Relaxed crystal structures

KAuH6 (R-3m), relaxed in r2SCAN:
{"group": "R-3m", "cell": {"a": 5.232, "c": 13.142}, "sites": [["K", "3a", 0, 0, 0], ["Au", "3b", 0, 0, 0.5], ["H", "18h", 0.1474, 0.8526, 0.4299]]}

KAu2H7 (C2), relaxed in r2SCAN:
{"group": "C2", "cell": {"a": 4.9, "b": 8.906, "c": 7.515, "beta": 99.61}, "sites": [["K", "2b", 0, 0.23, 0.5], ["Au", "4c", -0.0032, 0.9178, 0.1843], ["H", "2a", 0, 0.037, 0], ["H", "4c", -0.0347, 0.8379, 0.3666], ["H", "4c", 0.2528, 1.0186, 0.294], ["H", "4c", 0.7442, 0.8132, 0.0894]]}
